Relaxed structures from a DFT study of Sn on Ga's site at the threading edge (a-type) dislocation in GaN (P63mc)

They can include metastable forms and reference structures, such as a clean host or a free molecule. Learned potentials proposed many of the starting structures, and made any amorphous part.

The defect in the dipole's cell (Ga339N340Sn, charge +1), relaxed in r2SCAN:
680
Lattice="27.1054 0 -0.0001 1.511 27.6512 -0.0001 0 0 10.3674" pbc="T T T"
Ga 26.248 1.754 -0.001
Ga 17.972 9.803 0
Ga 21.074 9.766 0.002
Ga 24.168 9.843 0.003
Ga 27.197 10.039 0.001
Ga 19.518 12.534 0.004
Ga 22.583 12.553 0.007
Ga 16.494 12.688 0
Ga 25.593 12.756 0.004
Ga 1.447 13.054 0.001
Ga 21.042 15.238 0.007
Ga 18.047 15.409 0.002
Ga 24.026 15.453 0.009
Ga 26.986 15.763 0.007
Ga 2.899 15.972 0.004
Ga 9.047 16.016 0
Ga 5.971 16.056 0
Ga 22.421 18.102 0.011
Ga 16.725 18.415 0.001
Ga 25.337 18.474 0.018
Ga 13.695 18.608 -0.001
Ga 1.277 18.683 0.009
Ga 10.621 18.749 0
Ga 4.38 18.796 0.003
Ga 7.507 18.817 0.001
Ga 23.22 21.135 0.018
Ga 26.51 21.337 0.002
Ga 2.659 21.49 0.002
Ga 5.893 21.559 0
Ga 21.03 23.708 0.007
Ga 24.55 23.92 0.01
Ga 27.952 24.105 0.004
Ga 4.198 24.245 0
Ga 22.719 26.499 0
Ga 26.141 26.668 0.003
Ga 2.443 26.845 0.001
N 9.891 7.416 1.95
N 5.212 7.796 1.949
N 6.78 7.809 1.949
N 17.976 9.813 1.945
N 21.078 9.774 1.946
N 24.172 9.851 1.946
N 14.906 9.956 1.945
N 27.212 10.049 1.944
N 11.878 10.149 1.942
N 3.035 10.376 1.923
N 8.943 10.421 1.921
N 5.988 10.651 1.898
N 19.526 12.553 1.939
N 22.576 12.569 1.941
N 16.504 12.705 1.941
N 25.585 12.767 1.943
N 13.511 12.919 1.942
N 1.436 13.066 1.939
N 10.534 13.139 1.935
N 4.438 13.294 1.929
N 7.527 13.316 1.927
N 21.044 15.268 1.928
N 18.05 15.425 1.936
N 24.029 15.454 1.941
N 15.087 15.688 1.942
N 26.975 15.781 1.948
N 12.09 15.883 1.94
N 2.887 15.991 1.942
N 9.059 16.034 1.938
N 5.971 16.07 1.939
N 19.586 18.05 1.895
N 22.5 18.086 1.937
N 16.702 18.444 1.941
N 13.686 18.625 1.942
N 1.289 18.696 1.949
N 4.385 18.803 1.947
N 7.511 18.823 1.945
N 10.624 18.76 1.943
N 18.499 21.233 1.883
N 15.47 21.311 1.945
N 12.307 21.453 1.948
N 19.519 1.532 1.962
N 16.189 1.59 1.962
N 22.855 1.573 1.964
N 26.248 1.724 1.963
N 12.812 1.753 1.961
N 2.558 1.909 1.966
N 9.418 1.928 1.964
N 5.992 2.088 1.971
N 17.88 4.278 1.957
N 21.163 4.263 1.958
N 24.471 4.332 1.959
N 14.583 4.373 1.958
N 0.729 4.492 1.962
N 11.239 4.539 1.961
N 4.167 4.707 1.97
N 7.815 4.728 1.97
N 19.523 7.007 1.952
N 22.733 7.027 1.953
N 16.321 7.074 1.952
N 25.955 7.14 1.954
N 13.119 7.215 1.952
N 2.093 7.358 1.951
N 25.368 18.495 1.957
N 23.498 21.177 1.951
N 26.604 21.351 1.953
N 2.686 21.487 1.954
N 9.111 21.54 1.951
N 5.9 21.553 1.953
N 21.019 23.636 1.985
N 17.488 23.917 1.962
N 24.557 23.898 1.976
N 14.127 24.071 1.957
N 27.957 24.084 1.964
N 4.198 24.225 1.961
N 10.803 24.215 1.958
N 7.505 24.271 1.959
N 19.346 26.464 1.969
N 22.712 26.46 1.971
N 26.138 26.635 1.967
N 15.929 26.65 1.961
N 2.441 26.814 1.964
N 12.548 26.82 1.961
N 5.829 26.969 1.965
N 9.176 26.971 1.964
Sn 20.007 20.01 2.419
Ga 17.847 0.682 2.589
Ga 21.191 0.677 2.591
Ga 14.463 0.841 2.59
Ga 24.585 0.826 2.592
Ga 0.888 1.002 2.593
Ga 11.078 1.011 2.59
Ga 4.307 1.173 2.589
Ga 7.677 1.176 2.588
Ga 16.214 3.442 2.589
Ga 19.518 3.383 2.59
Ga 22.83 3.422 2.59
Ga 12.876 3.595 2.589
Ga 26.185 3.564 2.591
Ga 2.483 3.751 2.595
Ga 9.495 3.773 2.593
Ga 5.993 3.968 2.595
Ga 17.906 6.122 2.59
Ga 21.134 6.105 2.591
Ga 14.682 6.218 2.589
Ga 24.374 6.173 2.591
Ga 0.53 6.329 2.59
Ga 11.446 6.381 2.588
Ga 3.82 6.531 2.59
Ga 8.173 6.555 2.59
Ga 19.518 8.843 2.594
Ga 16.399 8.914 2.593
Ga 22.651 8.862 2.595
Ga 25.76 8.974 2.596
Ga 13.322 9.058 2.592
Ga 1.703 9.182 2.596
Ga 10.29 9.248 2.593
Ga 4.612 9.552 2.587
Ga 7.378 9.571 2.586
Ga 17.976 11.641 2.595
Ga 21.058 11.597 2.597
Ga 24.137 11.677 2.598
Ga 14.942 11.797 2.592
Ga 27.158 11.887 2.595
Ga 11.945 11.999 2.589
Ga 3.011 12.195 2.592
Ga 8.973 12.242 2.589
Ga 5.99 12.406 2.589
Ga 19.509 14.36 2.596
Ga 22.585 14.373 2.601
Ga 16.494 14.532 2.591
Ga 25.596 14.59 2.598
Ga 13.522 14.765 2.589
Ga 1.445 14.894 2.595
Ga 10.529 14.969 2.589
Ga 4.45 15.097 2.594
Ga 7.508 15.119 2.591
Ga 21.051 17.037 2.6
Ga 18.044 17.231 2.594
Ga 24.049 17.251 2.606
Ga 15.124 17.531 2.588
Ga 26.953 17.613 2.602
Ga 12.112 17.719 2.589
Ga 2.869 17.811 2.596
Ga 5.955 17.89 2.592
Ga 9.052 17.856 2.59
Ga 22.376 19.854 2.625
Ga 16.933 20.267 2.591
Ga 25.144 20.318 2.603
Ga 1.138 20.519 2.594
Ga 13.838 20.457 2.584
Ga 4.314 20.629 2.591
Ga 10.684 20.59 2.586
Ga 7.504 20.651 2.589
Ga 22.917 22.941 2.608
Ga 19.122 22.993 2.591
Ga 15.742 23.135 2.582
Ga 26.327 23.165 2.593
Ga 2.567 23.315 2.591
Ga 12.423 23.285 2.585
Ga 5.865 23.386 2.589
Ga 9.14 23.375 2.587
Ga 21.03 25.558 2.589
Ga 24.473 25.737 2.594
Ga 17.582 25.751 2.589
Ga 14.195 25.907 2.588
Ga 27.888 25.917 2.593
Ga 4.168 26.065 2.591
Ga 7.503 26.114 2.589
Ga 10.831 26.058 2.588
N 16.215 3.456 4.55
N 12.886 3.607 4.55
N 17.911 6.127 4.543
N 21.127 6.112 4.544
N 14.708 6.218 4.541
N 24.348 6.179 4.543
N 0.448 6.321 4.54
N 11.532 6.367 4.538
N 3.562 6.489 4.519
N 8.437 6.511 4.519
N 19.516 8.841 4.538
N 16.402 8.906 4.536
N 22.644 8.86 4.538
N 13.341 9.043 4.534
N 25.743 8.965 4.536
N 1.664 9.164 4.531
N 10.333 9.225 4.529
N 4.54 9.538 4.499
N 7.454 9.556 4.499
N 17.968 11.63 4.533
N 21.057 11.591 4.535
N 24.143 11.668 4.536
N 14.938 11.784 4.533
N 27.161 11.877 4.535
N 11.943 11.98 4.533
N 3.006 12.191 4.523
N 8.98 12.236 4.521
N 5.991 12.371 4.509
N 19.502 14.346 4.527
N 22.592 14.365 4.532
N 16.494 14.528 4.53
N 25.597 14.59 4.537
N 13.518 14.749 4.534
N 1.448 14.886 4.534
N 10.524 14.959 4.53
N 4.455 15.082 4.528
N 7.502 15.104 4.526
N 21.044 17.01 4.513
N 18.091 17.248 4.52
N 24.001 17.279 4.534
N 15.151 17.52 4.533
N 26.926 17.608 4.544
N 12.121 17.71 4.536
N 2.859 17.805 4.539
N 9.05 17.849 4.535
N 5.95 17.885 4.536
N 17.139 20.255 4.542
N 13.903 20.452 4.544
N 4.295 20.634 4.547
N 10.702 20.591 4.543
N 7.502 20.655 4.544
N 12.435 23.295 4.549
N 9.142 23.387 4.549
N 17.844 0.699 4.556
N 21.193 0.697 4.558
N 14.467 0.857 4.553
N 24.583 0.851 4.556
N 0.885 1.029 4.557
N 11.082 1.032 4.554
N 4.311 1.205 4.56
N 7.673 1.206 4.559
N 19.517 3.396 4.551
N 22.827 3.441 4.551
N 26.176 3.583 4.552
N 2.469 3.765 4.559
N 9.51 3.782 4.558
N 5.994 4.027 4.571
N 20.277 19.864 4.596
N 21.846 19.859 4.588
N 24.942 20.301 4.557
N 28.181 20.519 4.552
N 19.198 22.942 4.56
N 22.86 22.952 4.576
N 15.776 23.133 4.551
N 26.298 23.169 4.562
N 2.554 23.33 4.555
N 5.861 23.401 4.551
N 21.029 25.578 4.565
N 17.598 25.749 4.556
N 24.465 25.755 4.561
N 14.203 25.923 4.553
N 27.881 25.939 4.558
N 4.168 26.091 4.556
N 7.503 26.134 4.553
N 10.83 26.079 4.554
Ga 4.885 7.713 5.084
Ga 7.111 7.731 5.084
Ga 16.184 1.618 5.18
Ga 19.518 1.557 5.181
Ga 22.859 1.604 5.182
Ga 12.813 1.775 5.18
Ga 26.248 1.755 5.183
Ga 2.555 1.936 5.182
Ga 9.422 1.95 5.18
Ga 5.993 2.123 5.178
Ga 17.879 4.294 5.179
Ga 21.161 4.28 5.18
Ga 14.588 4.388 5.177
Ga 24.465 4.352 5.179
Ga 0.711 4.507 5.177
Ga 11.259 4.549 5.174
Ga 4.121 4.735 5.182
Ga 7.864 4.755 5.182
Ga 19.521 7.011 5.181
Ga 22.72 7.031 5.181
Ga 16.332 7.075 5.179
Ga 25.912 7.141 5.179
Ga 13.164 7.212 5.176
Ga 1.947 7.349 5.178
Ga 10.041 7.404 5.176
Ga 17.972 9.803 5.184
Ga 21.074 9.767 5.186
Ga 24.167 9.843 5.187
Ga 14.909 9.944 5.182
Ga 27.197 10.039 5.186
Ga 11.894 10.133 5.181
Ga 3.014 10.373 5.178
Ga 8.968 10.417 5.176
Ga 5.991 10.574 5.165
Ga 19.519 12.535 5.189
Ga 22.583 12.554 5.192
Ga 16.495 12.69 5.184
Ga 25.594 12.755 5.189
Ga 13.5 12.897 5.181
Ga 1.448 13.053 5.185
Ga 10.527 13.125 5.18
Ga 4.454 13.264 5.182
Ga 7.515 13.287 5.18
Ga 21.041 15.24 5.196
Ga 18.052 15.414 5.186
Ga 24.029 15.45 5.199
Ga 15.078 15.664 5.183
Ga 26.987 15.762 5.192
Ga 12.08 15.865 5.183
Ga 2.9 15.972 5.188
Ga 9.047 16.016 5.183
Ga 5.971 16.056 5.184
Ga 19.65 18.077 5.207
Ga 22.432 18.079 5.225
Ga 16.73 18.415 5.187
Ga 25.34 18.471 5.205
Ga 13.699 18.607 5.184
Ga 1.278 18.682 5.194
Ga 10.623 18.749 5.184
Ga 4.381 18.796 5.188
Ga 7.508 18.816 5.184
Ga 18.827 21.134 5.207
Ga 23.245 21.151 5.223
Ga 15.562 21.296 5.179
Ga 26.515 21.337 5.196
Ga 2.66 21.491 5.188
Ga 9.115 21.544 5.182
Ga 12.333 21.452 5.181
Ga 5.893 21.559 5.184
Ga 21.034 23.708 5.193
Ga 17.507 23.912 5.186
Ga 24.553 23.924 5.197
Ga 14.132 24.085 5.181
Ga 27.953 24.105 5.188
Ga 4.198 24.245 5.184
Ga 10.802 24.232 5.181
Ga 7.504 24.287 5.182
Ga 19.341 26.5 5.182
Ga 22.719 26.5 5.185
Ga 15.93 26.672 5.183
Ga 26.142 26.669 5.187
Ga 2.443 26.845 5.185
Ga 12.546 26.845 5.181
Ga 5.833 26.996 5.182
Ga 9.172 26.995 5.18
N 19.519 1.531 7.146
N 16.189 1.589 7.146
N 22.855 1.573 7.148
N 12.813 1.75 7.145
N 26.248 1.724 7.147
N 2.558 1.909 7.149
N 9.418 1.927 7.148
N 17.879 4.278 7.141
N 21.163 4.263 7.142
N 24.471 4.332 7.143
N 14.584 4.373 7.142
N 0.729 4.493 7.146
N 11.239 4.538 7.144
N 19.523 7.008 7.136
N 22.733 7.028 7.137
N 16.321 7.074 7.136
N 25.955 7.141 7.137
N 13.119 7.215 7.136
N 2.092 7.359 7.135
N 9.891 7.416 7.134
N 5.211 7.796 7.132
N 6.78 7.808 7.132
N 17.977 9.815 7.129
N 21.078 9.776 7.13
N 24.171 9.854 7.13
N 14.906 9.956 7.129
N 11.878 10.148 7.126
N 27.211 10.051 7.128
N 3.035 10.376 7.107
N 8.943 10.421 7.105
N 5.988 10.651 7.081
N 19.527 12.557 7.124
N 22.575 12.577 7.126
N 16.504 12.705 7.125
N 25.583 12.772 7.128
N 13.51 12.919 7.126
N 1.436 13.067 7.123
N 10.534 13.139 7.119
N 4.438 13.294 7.113
N 7.527 13.316 7.111
N 21.039 15.286 7.114
N 18.049 15.427 7.117
N 24.024 15.469 7.129
N 15.085 15.687 7.126
N 26.974 15.782 7.132
N 12.089 15.883 7.124
N 2.886 15.991 7.126
N 9.059 16.034 7.122
N 5.97 16.071 7.123
N 19.575 18.108 7.115
N 22.49 18.124 7.127
N 16.693 18.44 7.121
N 25.365 18.495 7.139
N 13.685 18.624 7.126
N 1.286 18.695 7.134
N 4.383 18.803 7.131
N 7.51 18.823 7.128
N 10.623 18.76 7.127
N 18.589 21.156 7.128
N 23.461 21.169 7.144
N 15.487 21.305 7.127
N 26.579 21.341 7.144
N 2.678 21.484 7.139
N 9.112 21.54 7.135
N 12.312 21.451 7.132
N 5.898 21.553 7.137
N 17.506 23.892 7.147
N 14.132 24.067 7.142
N 27.954 24.081 7.148
N 4.197 24.224 7.145
N 10.805 24.214 7.141
N 7.505 24.27 7.143
N 15.934 26.642 7.146
N 2.44 26.813 7.148
N 12.55 26.818 7.145
N 5.829 26.968 7.149
N 9.177 26.97 7.148
N 5.992 2.088 7.155
N 4.167 4.706 7.153
N 7.816 4.728 7.154
N 21.028 23.64 7.167
N 24.554 23.898 7.16
N 19.347 26.463 7.152
N 22.712 26.46 7.155
N 26.138 26.635 7.151
Ga 19.915 19.935 7.692
Ga 22.143 19.944 7.719
Ga 17.847 0.68 7.773
Ga 21.191 0.676 7.774
Ga 14.466 0.835 7.773
Ga 24.585 0.825 7.776
Ga 0.888 1.001 7.777
Ga 11.079 1.009 7.774
Ga 4.307 1.172 7.773
Ga 7.677 1.176 7.772
Ga 16.214 3.442 7.772
Ga 19.518 3.383 7.774
Ga 22.83 3.423 7.774
Ga 12.876 3.593 7.772
Ga 26.185 3.564 7.775
Ga 2.483 3.751 7.779
Ga 9.495 3.772 7.777
Ga 5.993 3.968 7.778
Ga 17.906 6.122 7.774
Ga 21.134 6.105 7.775
Ga 14.683 6.218 7.772
Ga 24.374 6.173 7.775
Ga 0.53 6.33 7.773
Ga 11.446 6.38 7.771
Ga 3.819 6.531 7.774
Ga 8.173 6.555 7.774
Ga 19.518 8.844 7.778
Ga 16.399 8.915 7.777
Ga 22.65 8.863 7.779
Ga 25.759 8.975 7.78
Ga 13.322 9.058 7.776
Ga 1.703 9.183 7.78
Ga 10.29 9.248 7.777
Ga 4.612 9.552 7.771
Ga 7.378 9.571 7.769
Ga 17.977 11.643 7.778
Ga 21.058 11.6 7.78
Ga 24.135 11.682 7.781
Ga 14.943 11.797 7.775
Ga 27.156 11.89 7.778
Ga 11.945 11.998 7.773
Ga 3.01 12.195 7.775
Ga 8.973 12.241 7.772
Ga 5.989 12.406 7.773
Ga 19.51 14.368 7.779
Ga 22.579 14.386 7.783
Ga 16.495 14.534 7.774
Ga 25.59 14.598 7.782
Ga 13.522 14.765 7.772
Ga 1.443 14.895 7.779
Ga 10.529 14.969 7.773
Ga 4.449 15.097 7.777
Ga 7.508 15.12 7.775
Ga 21.04 17.074 7.772
Ga 18.047 17.239 7.768
Ga 24.025 17.279 7.792
Ga 15.123 17.531 7.773
Ga 26.945 17.614 7.785
Ga 12.111 17.719 7.772
Ga 2.866 17.811 7.78
Ga 5.954 17.89 7.776
Ga 9.051 17.856 7.774
Ga 16.967 20.261 7.76
Ga 25.09 20.309 7.789
Ga 1.123 20.518 7.777
Ga 13.849 20.456 7.765
Ga 4.31 20.629 7.774
Ga 10.687 20.59 7.77
Ga 7.503 20.651 7.772
Ga 19.154 22.938 7.766
Ga 22.907 22.938 7.791
Ga 15.752 23.127 7.765
Ga 26.321 23.16 7.777
Ga 2.564 23.313 7.775
Ga 12.426 23.284 7.768
Ga 5.864 23.386 7.773
Ga 9.141 23.374 7.771
Ga 21.029 25.555 7.773
Ga 17.591 25.732 7.77
Ga 24.472 25.735 7.778
Ga 14.198 25.904 7.771
Ga 27.886 25.914 7.777
Ga 4.167 26.064 7.774
Ga 7.503 26.114 7.772
Ga 10.832 26.057 7.771
N 17.843 0.7 9.74
N 21.193 0.697 9.742
N 14.466 0.858 9.736
N 24.583 0.851 9.74
N 0.885 1.029 9.74
N 11.081 1.032 9.738
N 4.311 1.205 9.744
N 7.673 1.206 9.743
N 19.517 3.396 9.734
N 22.827 3.441 9.735
N 16.215 3.456 9.734
N 12.885 3.607 9.733
N 26.176 3.583 9.735
N 2.469 3.765 9.742
N 9.51 3.783 9.741
N 17.91 6.127 9.727
N 21.127 6.112 9.728
N 14.708 6.218 9.725
N 24.348 6.179 9.727
N 0.448 6.321 9.723
N 11.532 6.367 9.722
N 3.562 6.489 9.703
N 8.437 6.512 9.702
N 19.515 8.841 9.722
N 16.402 8.905 9.72
N 22.644 8.859 9.722
N 13.34 9.043 9.718
N 25.743 8.965 9.72
N 1.664 9.164 9.714
N 10.333 9.225 9.713
N 4.54 9.538 9.683
N 7.454 9.556 9.682
N 17.968 11.629 9.717
N 21.057 11.591 9.719
N 24.143 11.668 9.719
N 14.937 11.782 9.717
N 27.161 11.877 9.719
N 11.943 11.979 9.716
N 3.006 12.191 9.707
N 8.98 12.236 9.704
N 5.99 12.371 9.693
N 19.5 14.345 9.711
N 22.592 14.363 9.714
N 16.491 14.524 9.713
N 25.595 14.592 9.72
N 13.517 14.748 9.717
N 1.447 14.887 9.718
N 10.523 14.959 9.714
N 4.455 15.082 9.712
N 7.501 15.104 9.71
N 21.049 17.002 9.689
N 18.071 17.236 9.698
N 23.995 17.284 9.722
N 15.145 17.52 9.719
N 26.924 17.609 9.728
N 12.118 17.71 9.719
N 2.858 17.805 9.723
N 9.049 17.849 9.719
N 5.95 17.885 9.72
N 17.111 20.251 9.716
N 24.936 20.302 9.746
N 13.897 20.453 9.726
N 28.18 20.519 9.735
N 4.294 20.634 9.73
N 10.699 20.591 9.726
N 7.501 20.655 9.727
N 19.194 22.961 9.735
N 15.775 23.134 9.736
N 26.296 23.17 9.746
N 2.554 23.33 9.738
N 12.434 23.296 9.733
N 5.86 23.401 9.734
N 9.142 23.387 9.732
N 17.596 25.754 9.737
N 24.465 25.754 9.746
N 14.202 25.924 9.736
N 27.881 25.939 9.741
N 4.168 26.091 9.74
N 7.503 26.135 9.737
N 10.83 26.08 9.737
N 5.994 4.027 9.754
N 20.235 19.859 9.785
N 21.808 19.867 9.773
N 22.857 22.953 9.764
N 21.028 25.579 9.75
Ga 4.885 7.713 10.267
Ga 7.111 7.731 10.268
Ga 5.99 10.574 10.348
Ga 19.64 18.061 10.335
Ga 18.787 21.151 10.299
Ga 16.184 1.618 10.364
Ga 19.519 1.557 10.364
Ga 22.859 1.604 10.366
Ga 12.813 1.776 10.363
Ga 2.555 1.936 10.366
Ga 9.422 1.951 10.364
Ga 5.993 2.123 10.362
Ga 17.879 4.294 10.363
Ga 21.161 4.28 10.364
Ga 14.588 4.388 10.36
Ga 24.465 4.352 10.363
Ga 0.711 4.507 10.36
Ga 11.258 4.549 10.358
Ga 4.121 4.735 10.366
Ga 7.864 4.755 10.365
Ga 19.521 7.011 10.365
Ga 22.72 7.031 10.365
Ga 16.332 7.075 10.362
Ga 25.912 7.141 10.363
Ga 13.164 7.212 10.359
Ga 1.947 7.349 10.362
Ga 10.041 7.404 10.36
Ga 14.909 9.943 10.365
Ga 11.894 10.132 10.364
Ga 3.014 10.373 10.362
Ga 8.968 10.417 10.359
Ga 13.5 12.897 10.365
Ga 10.526 13.125 10.364
Ga 4.454 13.265 10.365
Ga 7.515 13.287 10.364
Ga 15.076 15.663 10.365
Ga 12.078 15.864 10.366
Ga 15.552 21.296 10.36
Ga 9.114 21.544 10.365
Ga 12.329 21.452 10.363
Ga 17.505 23.921 10.363
Ga 14.131 24.087 10.363
Ga 10.802 24.232 10.364
Ga 7.504 24.287 10.365
Ga 19.34 26.501 10.365
Ga 15.929 26.675 10.365
Ga 12.546 26.845 10.365
Ga 5.833 26.996 10.365
Ga 9.171 26.996 10.364
